Relaxed crystal structures

Zr2NTe (P63/mmc), relaxed in r2SCAN:
{"group": "P6_3/mmc", "cell": {"a": 3.552, "c": 12.985}, "sites": [["Zr", "4f", "1/3", "2/3", 0.5844], ["N", "2a", 0, 0, 0], ["Te", "2c", "1/3", "2/3", 0.25]]}

HfZr2Sb (I-4), relaxed in r2SCAN:
{"group": "I-4", "cell": {"a": 11.333, "c": 5.696}, "sites": [["Hf", "8g", 0.1828, 0.2158, 0.2381], ["Zr", "8g", 0.0275, 0.6429, 0.9744], ["Zr", "8g", 0.0801, 0.1076, 0.7889], ["Sb", "8g", 0.0374, 0.7099, 0.4716]]}

ErZr2Sn (Cmcm), relaxed in r2SCAN:
{"group": "Cmcm", "cell": {"a": 4.364, "b": 21.192, "c": 4.375}, "sites": [["Er", "4c", 0, 0.1898, 0.25], ["Zr", "4c", 0, 0.5533, 0.25], ["Zr", "4c", 0, 0.9448, 0.25], ["Sn", "4c", 0, 0.338, 0.25]]}

ErZr2Sn (Cmcm), relaxed in r2SCAN:
{"group": "Cmcm", "cell": {"a": 6.386, "b": 11.37, "c": 5.231}, "sites": [["Sn", "4c", 0, 0.1663, 0.25], ["Er", "4c", 0, 0.6719, 0.25], ["Zr", "8g", 0.2408, 0.9233, 0.25]]}
